Relaxed surfaces of C3Nb6ZnSb2 (Cmcm)

Miller indices refer to the conventional cell with roughly a = 9.8 Å, b = 5.6 Å, c = 13.6 Å. A slab's termination, or an adsorbate's site, needn't be the most stable one. Unless it was free, the lattice is the bulk crystal's, which may come from another functional.

A (001) slab (12 C, 24 Nb, 8 Sb and 4 Zn atoms), relaxed in r2SCAN:
48
Lattice="5.6466 0 0 0.0129 9.7728 0 0 0 28.183" pbc="T T F"
Sb 4.853 4.586 7.379
Sb 4.867 8.459 7.373
Zn 1.152 6.521 7.53
Nb 3.794 6.509 9.539
Nb 3.781 0.01 9.593
Nb 0.951 1.628 9.625
Nb 3.779 3.238 9.606
Nb 0.985 4.849 9.648
Nb 0.996 8.184 9.65
C 5.636 0.018 10.728
C 5.634 3.236 10.726
C 2.897 4.865 10.725
C 0.037 6.522 10.688
C 2.902 8.158 10.724
C 2.803 1.627 10.754
Nb 4.698 1.63 11.897
Nb 1.902 3.26 11.904
Nb 4.738 4.897 11.884
Nb 1.944 6.524 11.891
Nb 4.751 8.137 11.891
Nb 1.907 9.762 11.907
Sb 3.787 0.003 14.092
Sb 0.962 1.624 14.1
Zn 3.785 3.257 14.089
Sb 0.97 4.89 14.091
Sb 3.792 6.51 14.083
Zn 0.968 8.144 14.094
Nb 1.908 0.01 16.299
Nb 4.761 1.638 16.292
Nb 1.922 3.251 16.292
Nb 4.724 4.876 16.276
Nb 1.881 6.517 16.286
Nb 4.732 8.147 16.279
C 5.633 6.514 17.429
C 2.853 1.635 17.495
C 0.072 3.271 17.459
C 2.819 4.904 17.455
C 2.817 8.123 17.456
C 0.08 9.752 17.458
Nb 3.812 3.297 18.533
Nb 3.815 9.736 18.535
Nb 0.964 1.623 18.644
Nb 0.964 4.896 18.589
Nb 3.781 6.514 18.558
Nb 0.962 8.124 18.577
Zn 3.968 1.634 20.653
Sb 2.037 3.573 20.81
Sb 2.036 9.472 20.804

A (001) slab with H added as an adsorbate (12 C, 1 H, 24 Nb, 8 Sb and 4 Zn atoms), relaxed in r2SCAN with the first 33 atoms held:
49
Lattice="5.6466 0 0 0.0129 9.7728 0 0 0 28.183" pbc="T T F"
Sb 4.853 4.586 6.129
Sb 4.867 8.459 6.123
Zn 1.152 6.521 6.28
Nb 3.781 0.01 8.343
Nb 3.794 6.509 8.289
Nb 0.951 1.628 8.375
Nb 3.779 3.238 8.356
Nb 0.985 4.849 8.398
Nb 0.996 8.184 8.4
C 0.037 6.522 9.438
C 5.636 0.018 9.478
C 2.803 1.627 9.504
C 5.634 3.236 9.476
C 2.897 4.865 9.475
C 2.902 8.158 9.474
Nb 4.698 1.63 10.647
Nb 4.738 4.897 10.634
Nb 1.944 6.524 10.641
Nb 4.751 8.137 10.641
Nb 1.902 3.26 10.654
Nb 1.907 9.762 10.657
Sb 3.787 0.003 12.842
Sb 0.962 1.624 12.85
Zn 3.785 3.257 12.839
Sb 0.97 4.89 12.841
Sb 3.792 6.51 12.833
Zn 0.968 8.144 12.844
Nb 1.908 0.01 15.049
Nb 4.761 1.638 15.042
Nb 1.922 3.251 15.042
Nb 4.724 4.876 15.026
Nb 1.881 6.517 15.036
Nb 4.732 8.147 15.029
C 2.847 1.619 16.23
C 0.058 3.261 16.227
C 2.846 4.91 16.19
C 5.652 6.516 16.172
C 2.796 8.149 16.183
C 0.08 9.749 16.202
Nb 3.786 3.306 17.309
Nb 0.953 4.88 17.339
Nb 3.798 6.531 17.284
Nb 0.968 8.133 17.326
Nb 3.815 9.736 17.28
Nb 0.966 1.613 17.398
H 4.741 4.95 18.249
Zn 4.044 1.61 19.404
Sb 1.956 3.413 19.559
Sb 2.093 9.428 19.561

A (001) slab with H added as an adsorbate (12 C, 1 H, 24 Nb, 8 Sb and 4 Zn atoms), relaxed in r2SCAN with the first 33 atoms held:
49
Lattice="5.6466 0 0 0.0129 9.7728 0 0 0 28.183" pbc="T T F"
Sb 4.853 4.586 6.129
Sb 4.867 8.459 6.123
Zn 1.152 6.521 6.28
Nb 3.781 0.01 8.343
Nb 3.794 6.509 8.289
Nb 0.951 1.628 8.375
Nb 3.779 3.238 8.356
Nb 0.985 4.849 8.398
Nb 0.996 8.184 8.4
C 0.037 6.522 9.438
C 5.636 0.018 9.478
C 2.803 1.627 9.504
C 5.634 3.236 9.476
C 2.897 4.865 9.475
C 2.902 8.158 9.474
Nb 4.698 1.63 10.647
Nb 4.738 4.897 10.634
Nb 1.944 6.524 10.641
Nb 4.751 8.137 10.641
Nb 1.902 3.26 10.654
Nb 1.907 9.762 10.657
Sb 3.787 0.003 12.842
Sb 0.962 1.624 12.85
Zn 3.785 3.257 12.839
Sb 0.97 4.89 12.841
Sb 3.792 6.51 12.833
Zn 0.968 8.144 12.844
Nb 1.908 0.01 15.049
Nb 4.761 1.638 15.042
Nb 1.922 3.251 15.042
Nb 4.724 4.876 15.026
Nb 1.881 6.517 15.036
Nb 4.732 8.147 15.029
C 5.652 6.515 16.088
C 2.85 1.636 16.245
C 0.07 3.277 16.222
C 2.818 4.917 16.214
C 2.814 8.112 16.217
C 0.077 9.745 16.22
Nb 3.792 3.298 17.277
Nb 3.867 6.517 17.304
Nb 0.945 8.093 17.345
Nb 3.795 9.737 17.281
Nb 0.96 1.622 17.396
Nb 0.946 4.93 17.355
H 0.013 6.509 18.457
Zn 4.057 1.637 19.394
Sb 2.021 9.53 19.55
Sb 2.017 3.51 19.556

A (001) slab (12 C, 24 Nb, 8 Sb and 4 Zn atoms), relaxed in HSE06+D4 with the first 33 atoms held:
48
Lattice="5.6466 0 0 0.0129 9.7728 0 0 0 28.183" pbc="T T F"
Sb 4.853 4.586 6.129
Sb 4.867 8.459 6.123
Zn 1.152 6.521 6.28
Nb 3.781 0.01 8.343
Nb 3.794 6.509 8.289
Nb 0.951 1.628 8.375
Nb 3.779 3.238 8.356
Nb 0.985 4.849 8.398
Nb 0.996 8.184 8.4
C 0.037 6.522 9.438
C 5.636 0.018 9.478
C 2.803 1.627 9.504
C 5.634 3.236 9.476
C 2.897 4.865 9.475
C 2.902 8.158 9.474
Nb 4.698 1.63 10.647
Nb 4.738 4.897 10.634
Nb 1.944 6.524 10.641
Nb 4.751 8.137 10.641
Nb 1.902 3.26 10.654
Nb 1.907 9.762 10.657
Sb 3.787 0.003 12.842
Sb 0.962 1.624 12.85
Zn 3.785 3.257 12.839
Sb 0.97 4.89 12.841
Sb 3.792 6.51 12.833
Zn 0.968 8.144 12.844
Nb 1.908 0.01 15.049
Nb 4.761 1.638 15.042
Nb 1.922 3.251 15.042
Nb 4.724 4.876 15.026
Nb 1.881 6.517 15.036
Nb 4.732 8.147 15.029
C 5.633 6.515 16.148
C 2.863 1.641 16.21
C 0.068 3.273 16.173
C 2.818 4.907 16.177
C 2.811 8.122 16.177
C 0.078 9.746 16.173
Nb 3.806 3.301 17.233
Nb 3.805 9.735 17.228
Nb 0.96 1.624 17.32
Nb 0.961 4.891 17.288
Nb 3.784 6.517 17.254
Nb 0.96 8.13 17.282
Zn 4.177 1.632 19.352
Sb 2.043 3.494 19.466
Sb 2.033 9.557 19.46

A (001) slab with H added as an adsorbate (12 C, 1 H, 24 Nb, 8 Sb and 4 Zn atoms), relaxed in HSE06+D4 with the first 33 atoms held:
49
Lattice="5.6466 0 0 0.0129 9.7728 0 0 0 28.183" pbc="T T F"
Sb 4.853 4.586 6.129
Sb 4.867 8.459 6.123
Zn 1.152 6.521 6.28
Nb 3.781 0.01 8.343
Nb 3.794 6.509 8.289
Nb 0.951 1.628 8.375
Nb 3.779 3.238 8.356
Nb 0.985 4.849 8.398
Nb 0.996 8.184 8.4
C 0.037 6.522 9.438
C 5.636 0.018 9.478
C 2.803 1.627 9.504
C 5.634 3.236 9.476
C 2.897 4.865 9.475
C 2.902 8.158 9.474
Nb 4.698 1.63 10.647
Nb 4.738 4.897 10.634
Nb 1.944 6.524 10.641
Nb 4.751 8.137 10.641
Nb 1.902 3.26 10.654
Nb 1.907 9.762 10.657
Sb 3.787 0.003 12.842
Sb 0.962 1.624 12.85
Zn 3.785 3.257 12.839
Sb 0.97 4.89 12.841
Sb 3.792 6.51 12.833
Zn 0.968 8.144 12.844
Nb 1.908 0.01 15.049
Nb 4.761 1.638 15.042
Nb 1.922 3.251 15.042
Nb 4.724 4.876 15.026
Nb 1.881 6.517 15.036
Nb 4.732 8.147 15.029
C 5.652 6.52 16.145
C 2.85 1.625 16.198
C 0.055 3.263 16.194
C 2.843 4.909 16.164
C 2.792 8.147 16.159
C 0.079 9.746 16.17
Nb 3.798 6.528 17.24
Nb 3.807 9.74 17.227
Nb 0.961 1.615 17.333
Nb 3.784 3.309 17.261
Nb 0.947 4.878 17.289
Nb 0.968 8.137 17.282
H 4.736 4.941 18.201
Zn 4.208 1.607 19.359
Sb 1.973 3.369 19.47
Sb 2.092 9.48 19.478
